Relaxed structures from a DFT study of H2O2 adsorbed on β-Si3N4(0001) with 6.0 OH and 6.0 NH per nm²

They can include metastable forms and reference structures, such as a clean host or a free molecule. Learned potentials proposed many of the starting structures, and made any amorphous part.

A slab (H38N60O11Si45), relaxed in r2SCAN+rVV10 with the first 60 atoms held:
154
Lattice="13.1581 0 0 -6.5791 11.3953 0 0 0 25" pbc="T T F"
H 10.907 0.976 5
H 6.859 1.361 5
H 1.971 1.461 5
H 4.328 4.775 5
H 0.28 5.159 5
H 8.55 5.26 5
H -2.251 8.573 5
H 6.859 8.957 5
H 1.971 9.058 5
H 4.546 1.866 5.36
H -0.657 2.727 5.36
H 9.268 3.005 5.359
H -2.033 5.664 5.36
H 5.922 6.525 5.36
H 2.689 6.803 5.359
H 4.546 9.463 5.36
H -0.657 10.323 5.36
H -3.89 10.602 5.359
N 8.772 0 6.197
Si 10.487 0.212 6.197
Si 7.731 1.379 6.197
Si 1.52 2.207 6.197
N -0.203 2.392 6.197
N 4.609 2.426 6.197
N 8.752 2.779 6.197
N 2.193 3.798 6.197
Si 3.908 4.011 6.197
Si 1.152 5.177 6.197
Si 8.099 6.006 6.197
N -1.97 6.225 6.197
N 6.376 6.191 6.197
N 2.173 6.577 6.197
N -4.386 7.597 6.197
Si -2.672 7.809 6.197
Si 7.731 8.975 6.197
Si 1.52 9.804 6.197
N -0.203 9.989 6.197
N 4.609 10.023 6.197
N -4.406 10.375 6.197
N 4.386 0 7.649
N 10.985 1.02 7.649
N 1.97 1.372 7.649
N 6.782 1.406 7.649
Si 5.059 1.591 7.649
Si -1.152 2.42 7.649
Si 9.251 3.586 7.649
N -2.193 3.799 7.649
N 4.406 4.818 7.649
N 0.203 5.205 7.649
N 8.549 5.171 7.649
Si -1.52 5.389 7.649
Si 5.427 6.218 7.649
Si 2.672 7.384 7.649
N 4.386 7.597 7.649
N -2.173 8.617 7.649
N 1.97 8.969 7.649
N 6.782 9.003 7.649
Si 5.059 9.188 7.649
Si -1.152 10.017 7.649
Si -3.908 11.183 7.649
Si 10.492 0.197 9.096
Si 7.74 1.387 9.1
Si 1.504 2.21 9.098
N -0.221 2.399 9.097
N 4.616 2.412 9.099
N 8.761 2.792 9.1
N 2.192 3.798 9.122
Si 3.913 3.998 9.098
Si 1.161 5.19 9.098
Si 8.082 6.009 9.098
N -1.965 6.208 9.098
N 6.357 6.197 9.101
N 2.186 6.59 9.1
N -4.386 7.598 9.121
Si -2.665 7.797 9.1
Si 7.74 8.989 9.099
Si 1.504 9.805 9.098
N -0.221 9.992 9.1
N 4.616 10.005 9.101
N -4.394 10.39 9.101
N 2.194 11.393 9.114
N 10.998 0.994 10.544
N 4.404 4.802 10.548
N 0.219 5.227 10.55
N 1.94 8.973 10.55
N 4.388 0.003 10.649
N 1.939 1.378 10.554
N 6.803 1.417 10.555
Si 5.084 1.589 10.562
Si -1.172 2.409 10.554
Si 9.237 3.606 10.562
N 8.518 5.178 10.55
Si -1.503 5.382 10.558
Si 5.411 6.205 10.564
Si 2.664 7.405 10.564
N -2.163 8.591 10.555
N 6.804 9.027 10.553
Si 5.082 9.185 10.565
Si -1.164 10.005 10.565
Si -3.909 11.205 10.562
N 10.957 3.798 10.652
N 4.385 7.6 10.664
N 4.583 2.462 11.944
Si 10.472 0.223 12.011
Si 7.731 1.36 12.025
Si 1.522 2.227 12.009
N -0.177 2.44 11.955
N 8.751 2.74 11.972
Si 3.893 4.018 12.014
Si 1.149 5.16 12.019
Si 8.113 6.02 12.017
N -2.02 6.23 11.963
N 6.41 6.221 11.969
N 2.178 6.532 11.97
Si -2.684 7.81 12.02
Si 7.739 8.963 12.02
Si 1.533 9.82 12.015
N -0.172 10.015 11.974
N 4.576 10.043 11.973
N -4.397 10.342 11.973
N 8.779 0 12.121
N 2.191 3.798 12.16
N -4.383 7.601 12.152
H 9.522 2.648 12.634
H -0.488 3.147 12.621
H -2.485 5.609 12.625
H 2.947 6.442 12.633
H 6.1 6.928 12.635
H 4.102 9.424 12.631
H 4.337 1.856 12.723
H -3.635 10.304 12.653
H -0.503 10.703 12.656
H 1.815 0.399 13.16
H 11.842 1.405 13.245
H 8.447 4.239 13.242
H -0.563 5.762 13.242
H 1.868 8.043 13.25
H -1.279 8.981 13.194
H 6.024 9.561 13.24
O 10.925 1.096 13.314
O 1.938 1.354 13.336
O 4.341 4.88 13.327
O 0.167 5.126 13.322
H 5.262 5.181 13.267
O 8.635 5.188 13.321
O -2.18 8.636 13.335
O 6.759 8.931 13.325
O 2.062 8.991 13.319
O 6.838 1.254 13.375
H 6.115 1.857 13.567
O -2.291 11.215 14.085
H 3.312 1.377 14.463
O 4.234 1.133 14.706
H -2.314 10.627 14.853

A slab (H38N60O11Si45), relaxed in r2SCAN+rVV10 with the first 60 atoms held:
154
Lattice="13.1581 0 0 -6.5791 11.3953 0 0 0 25" pbc="T T F"
H 10.907 0.976 5
H 6.859 1.361 5
H 1.971 1.461 5
H 4.328 4.775 5
H 0.28 5.159 5
H 8.55 5.26 5
H -2.251 8.573 5
H 6.859 8.957 5
H 1.971 9.058 5
H 4.546 1.866 5.36
H -0.657 2.727 5.36
H 9.268 3.005 5.359
H -2.033 5.664 5.36
H 5.922 6.525 5.36
H 2.689 6.803 5.359
H 4.546 9.463 5.36
H -0.657 10.323 5.36
H -3.89 10.602 5.359
N 8.772 0 6.197
Si 10.487 0.212 6.197
Si 7.731 1.379 6.197
Si 1.52 2.207 6.197
N -0.203 2.392 6.197
N 4.609 2.426 6.197
N 8.752 2.779 6.197
N 2.193 3.798 6.197
Si 3.908 4.011 6.197
Si 1.152 5.177 6.197
Si 8.099 6.006 6.197
N -1.97 6.225 6.197
N 6.376 6.191 6.197
N 2.173 6.577 6.197
N -4.386 7.597 6.197
Si -2.672 7.809 6.197
Si 7.731 8.975 6.197
Si 1.52 9.804 6.197
N -0.203 9.989 6.197
N 4.609 10.023 6.197
N -4.406 10.375 6.197
N 4.386 0 7.649
N 10.985 1.02 7.649
N 1.97 1.372 7.649
N 6.782 1.406 7.649
Si 5.059 1.591 7.649
Si -1.152 2.42 7.649
Si 9.251 3.586 7.649
N -2.193 3.799 7.649
N 4.406 4.818 7.649
N 0.203 5.205 7.649
N 8.549 5.171 7.649
Si -1.52 5.389 7.649
Si 5.427 6.218 7.649
Si 2.672 7.384 7.649
N 4.386 7.597 7.649
N -2.173 8.617 7.649
N 1.97 8.969 7.649
N 6.782 9.003 7.649
Si 5.059 9.188 7.649
Si -1.152 10.017 7.649
Si -3.908 11.183 7.649
Si 10.492 0.196 9.096
Si 7.74 1.387 9.1
Si 1.504 2.21 9.098
N -0.22 2.399 9.097
N 4.617 2.412 9.1
N 8.761 2.791 9.1
N 2.192 3.798 9.122
Si 3.913 3.998 9.098
Si 1.161 5.19 9.098
Si 8.082 6.009 9.098
N -1.965 6.208 9.098
N 6.357 6.196 9.101
N 2.186 6.59 9.1
N -4.386 7.598 9.121
Si -2.665 7.797 9.1
Si 7.74 8.989 9.099
Si 1.504 9.805 9.098
N -0.221 9.992 9.101
N 4.616 10.005 9.101
N -4.394 10.39 9.101
N 2.194 11.393 9.114
N 10.998 0.994 10.544
N 4.404 4.801 10.548
N 1.94 8.972 10.55
N 4.388 0.002 10.648
N 1.939 1.377 10.554
N 6.804 1.417 10.555
Si 5.084 1.588 10.562
Si -1.172 2.408 10.554
Si 9.237 3.606 10.563
N 0.22 5.226 10.55
N 8.518 5.177 10.551
Si -1.502 5.381 10.558
Si 5.411 6.205 10.564
Si 2.664 7.405 10.564
N -2.163 8.591 10.555
N 6.804 9.026 10.554
Si 5.082 9.185 10.566
Si -1.164 10.004 10.566
Si -3.908 11.204 10.562
N 10.958 3.798 10.652
N 4.386 7.6 10.664
N 4.582 2.46 11.946
Si 10.473 0.222 12.011
Si 7.732 1.359 12.025
Si 1.522 2.226 12.01
N -0.177 2.439 11.955
N 8.752 2.74 11.972
Si 3.893 4.017 12.015
Si 1.15 5.159 12.019
Si 8.113 6.019 12.018
N -2.02 6.229 11.963
N 6.41 6.221 11.97
N 2.178 6.531 11.97
Si -2.683 7.809 12.019
Si 7.739 8.963 12.021
Si 1.534 9.819 12.015
N -0.171 10.015 11.975
N 4.576 10.042 11.973
N -4.397 10.341 11.973
N 8.78 -0.001 12.122
N 2.191 3.797 12.161
N -4.382 7.6 12.153
H 9.523 2.646 12.633
H -0.487 3.147 12.62
H -2.485 5.607 12.624
H 2.947 6.441 12.634
H 6.1 6.928 12.636
H 4.102 9.424 12.632
H 4.335 1.855 12.724
H -3.635 10.305 12.654
H -0.502 10.701 12.657
H 1.812 0.397 13.159
H 11.843 1.406 13.244
H 8.448 4.237 13.24
H -0.563 5.761 13.243
H -1.278 8.98 13.19
H 6.025 9.561 13.242
O 10.926 1.096 13.314
O 1.936 1.352 13.336
O 4.343 4.878 13.328
O 0.167 5.125 13.322
H 5.263 5.18 13.265
O 8.635 5.187 13.321
H 1.868 8.043 13.253
O -2.177 8.634 13.335
O 6.76 8.931 13.326
O 2.063 8.992 13.319
O 6.839 1.252 13.376
H 6.116 1.856 13.567
O -2.292 11.203 14.088
H 3.311 1.364 14.475
O 4.233 1.118 14.714
H -2.317 10.611 14.853

A slab (H38N60O11Si45), relaxed in r2SCAN+rVV10 with the first 60 atoms held:
154
Lattice="13.1581 0 0 -6.5791 11.3953 0 0 0 25" pbc="T T F"
H 10.907 0.976 5
H 6.859 1.361 5
H 1.971 1.461 5
H 4.328 4.775 5
H 0.28 5.159 5
H 8.55 5.26 5
H -2.251 8.573 5
H 6.859 8.957 5
H 1.971 9.058 5
H 4.546 1.866 5.36
H -0.657 2.727 5.36
H 9.268 3.005 5.359
H -2.033 5.664 5.36
H 5.922 6.525 5.36
H 2.689 6.803 5.359
H 4.546 9.463 5.36
H -0.657 10.323 5.36
H -3.89 10.602 5.359
N 8.772 0 6.197
Si 10.487 0.212 6.197
Si 7.731 1.379 6.197
Si 1.52 2.207 6.197
N -0.203 2.392 6.197
N 4.609 2.426 6.197
N 8.752 2.779 6.197
N 2.193 3.798 6.197
Si 3.908 4.011 6.197
Si 1.152 5.177 6.197
Si 8.099 6.006 6.197
N -1.97 6.225 6.197
N 6.376 6.191 6.197
N 2.173 6.577 6.197
N -4.386 7.597 6.197
Si -2.672 7.809 6.197
Si 7.731 8.975 6.197
Si 1.52 9.804 6.197
N -0.203 9.989 6.197
N 4.609 10.023 6.197
N -4.406 10.375 6.197
N 4.386 0 7.649
N 10.985 1.02 7.649
N 1.97 1.372 7.649
N 6.782 1.406 7.649
Si 5.059 1.591 7.649
Si -1.152 2.42 7.649
Si 9.251 3.586 7.649
N -2.193 3.799 7.649
N 4.406 4.818 7.649
N 0.203 5.205 7.649
N 8.549 5.171 7.649
Si -1.52 5.389 7.649
Si 5.427 6.218 7.649
Si 2.672 7.384 7.649
N 4.386 7.597 7.649
N -2.173 8.617 7.649
N 1.97 8.969 7.649
N 6.782 9.003 7.649
Si 5.059 9.188 7.649
Si -1.152 10.017 7.649
Si -3.908 11.183 7.649
N 8.772 0.001 9.124
Si 10.493 0.201 9.099
Si 7.74 1.394 9.1
Si 1.505 2.209 9.097
N -0.221 2.4 9.1
N 4.616 2.408 9.101
N 8.771 2.791 9.101
N 2.195 3.797 9.114
Si 3.915 3.995 9.097
Si 1.16 5.184 9.098
Si 8.085 6.008 9.098
N -1.96 6.212 9.104
N 6.358 6.195 9.099
N 2.187 6.587 9.101
N 8.769 7.596 9.111
Si -2.67 7.798 9.1
Si 7.74 8.986 9.096
Si 1.504 9.807 9.094
N -0.221 9.99 9.099
N 4.61 10.006 9.099
N -4.397 10.389 9.098
N 1.942 1.375 10.546
N 4.417 4.794 10.547
N 8.522 5.173 10.547
N -2.188 8.607 10.547
N 1.957 8.973 10.544
N 6.794 9.026 10.544
N 10.997 1 10.55
N 6.802 1.431 10.552
Si 5.081 1.583 10.565
Si -1.164 2.415 10.564
Si 9.249 3.608 10.566
N 0.227 5.221 10.554
Si -1.495 5.405 10.579
Si 5.421 6.201 10.564
Si 2.669 7.399 10.561
Si 5.077 9.183 10.56
Si -1.171 9.998 10.561
Si -3.916 11.2 10.562
N 4.383 0.001 10.66
N -2.188 3.811 10.672
N 4.387 7.593 10.668
N -0.154 10.013 11.933
Si 10.475 0.227 12.017
Si 7.728 1.358 12.022
Si 1.54 2.219 12.01
N -0.164 2.423 11.97
N 4.577 2.442 11.973
N 8.76 2.73 11.967
Si 3.898 4.015 12.01
Si 1.154 5.153 12.019
Si 8.126 6.017 12.014
N 6.415 6.21 11.971
N -1.982 6.289 11.967
N 2.175 6.546 11.991
Si -2.69 7.84 12.028
Si 7.728 8.956 12.01
Si 1.532 9.828 11.989
N 4.566 10.043 11.965
N -4.413 10.339 11.971
N 2.202 3.797 12.12
N 8.764 7.6 12.115
N 8.779 0.001 12.158
H 4.11 1.822 12.635
H 9.522 2.653 12.639
H -0.475 3.127 12.638
H 2.972 6.401 12.615
H 6.115 6.93 12.628
H 4.123 9.421 12.639
H -3.643 10.24 12.634
H -2.277 5.676 12.722
H -0.552 10.548 12.698
H 1.916 7.99 13.099
H 1.88 0.444 13.239
H 11.857 1.399 13.24
H 5.261 5.21 13.23
O 10.942 1.084 13.325
O 6.765 1.329 13.338
O 2.064 1.394 13.318
H 6.032 1.961 13.265
H 8.442 4.248 13.26
O 4.345 4.895 13.312
O 0.203 5.047 13.339
O 8.638 5.195 13.326
O -2.351 8.745 13.333
O 2.007 8.949 13.307
O 6.747 8.913 13.317
H 6.035 9.568 13.254
H -0.195 5.869 13.655
H -1.49 8.746 13.789
H 0.711 8.993 14.491
O -0.127 8.74 14.95
O 0.042 7.301 14.956
H 0.139 7.127 15.901

A slab (H38N60O11Si45), relaxed in r2SCAN+rVV10 with the first 60 atoms held:
154
Lattice="13.1581 0 0 -6.5791 11.3953 0 0 0 25" pbc="T T F"
H 10.907 0.976 5
H 6.859 1.361 5
H 1.971 1.461 5
H 4.328 4.775 5
H 0.28 5.159 5
H 8.55 5.26 5
H -2.251 8.573 5
H 6.859 8.957 5
H 1.971 9.058 5
H 4.546 1.866 5.36
H -0.657 2.727 5.36
H 9.268 3.005 5.359
H -2.033 5.664 5.36
H 5.922 6.525 5.36
H 2.689 6.803 5.359
H 4.546 9.463 5.36
H -0.657 10.323 5.36
H -3.89 10.602 5.359
N 8.772 0 6.197
Si 10.487 0.212 6.197
Si 7.731 1.379 6.197
Si 1.52 2.207 6.197
N -0.203 2.392 6.197
N 4.609 2.426 6.197
N 8.752 2.779 6.197
N 2.193 3.798 6.197
Si 3.908 4.011 6.197
Si 1.152 5.177 6.197
Si 8.099 6.006 6.197
N -1.97 6.225 6.197
N 6.376 6.191 6.197
N 2.173 6.577 6.197
N -4.386 7.597 6.197
Si -2.672 7.809 6.197
Si 7.731 8.975 6.197
Si 1.52 9.804 6.197
N -0.203 9.989 6.197
N 4.609 10.023 6.197
N -4.406 10.375 6.197
N 4.386 0 7.649
N 10.985 1.02 7.649
N 1.97 1.372 7.649
N 6.782 1.406 7.649
Si 5.059 1.591 7.649
Si -1.152 2.42 7.649
Si 9.251 3.586 7.649
N -2.193 3.799 7.649
N 4.406 4.818 7.649
N 0.203 5.205 7.649
N 8.549 5.171 7.649
Si -1.52 5.389 7.649
Si 5.427 6.218 7.649
Si 2.672 7.384 7.649
N 4.386 7.597 7.649
N -2.173 8.617 7.649
N 1.97 8.969 7.649
N 6.782 9.003 7.649
Si 5.059 9.188 7.649
Si -1.152 10.017 7.649
Si -3.908 11.183 7.649
Si 10.492 0.2 9.096
Si 7.739 1.386 9.101
Si 1.504 2.208 9.102
N -0.221 2.402 9.098
N 4.618 2.411 9.099
N 8.762 2.791 9.102
N 2.193 3.798 9.125
Si 3.913 3.996 9.097
Si 1.16 5.188 9.1
Si 8.084 6.008 9.098
N -1.967 6.206 9.101
N 6.358 6.199 9.099
N 2.185 6.589 9.099
N -4.386 7.597 9.121
Si -2.665 7.795 9.098
Si 7.741 8.99 9.098
Si 1.504 9.806 9.096
N -0.221 9.99 9.099
N 4.616 10.008 9.099
N -4.393 10.39 9.102
N 2.195 11.393 9.111
N 10.998 0.999 10.543
N 4.403 4.809 10.545
N 1.94 8.972 10.546
N 6.8 9.025 10.549
N 1.938 1.376 10.556
N 6.805 1.411 10.554
Si 5.085 1.586 10.564
Si -1.166 2.411 10.56
Si 9.234 3.602 10.569
N 0.219 5.228 10.553
N 8.508 5.172 10.554
Si -1.504 5.384 10.565
Si 5.406 6.214 10.552
Si 2.662 7.405 10.561
N -2.163 8.588 10.551
Si 5.08 9.191 10.562
Si -1.164 10.001 10.564
Si -3.909 11.207 10.566
N 10.956 3.799 10.664
N 4.383 7.605 10.66
N -2.189 11.392 10.654
N 4.566 2.458 11.927
Si 10.471 0.225 12.007
Si 7.721 1.356 12.032
Si 1.538 2.215 12.03
N -0.166 2.439 11.958
N 8.742 2.74 11.988
Si 3.892 4.006 12.001
Si 1.151 5.158 12.022
Si 8.105 6.017 12.019
N -2.019 6.24 11.971
N 6.393 6.234 11.977
N 2.179 6.532 11.968
Si -2.693 7.818 12.017
Si 7.734 8.963 12.015
Si 1.538 9.819 12.01
N -0.167 10.012 11.972
N 4.577 10.046 11.971
N -4.396 10.332 11.971
N 8.78 -0.001 12.111
N 8.765 7.596 12.145
N 2.195 3.802 12.173
H 9.524 2.631 12.635
H -0.479 3.142 12.627
H -2.482 5.618 12.634
H 2.943 6.459 12.638
H 6.123 7.001 12.595
H 4.1 9.428 12.628
H -3.631 10.252 12.64
H -0.477 10.718 12.641
H 4.387 1.889 12.75
H 5.296 5.302 13.039
H 1.811 0.416 13.236
H 11.842 1.409 13.239
H 8.452 4.225 13.215
H -0.561 5.77 13.243
H 6.018 9.558 13.234
O 10.924 1.1 13.31
O 6.78 1.221 13.342
O 1.973 1.367 13.349
O 4.444 4.87 13.297
O 0.17 5.136 13.327
O 8.611 5.178 13.322
H 1.859 8.049 13.258
O -2.238 8.682 13.323
O 6.747 8.92 13.315
H -1.323 8.998 13.252
O 2.071 8.993 13.316
H 6.408 1.964 13.853
H 5.152 3.779 14.514
O 4.349 2.101 14.803
O 5.473 2.993 15.015
H 3.797 2.276 15.577
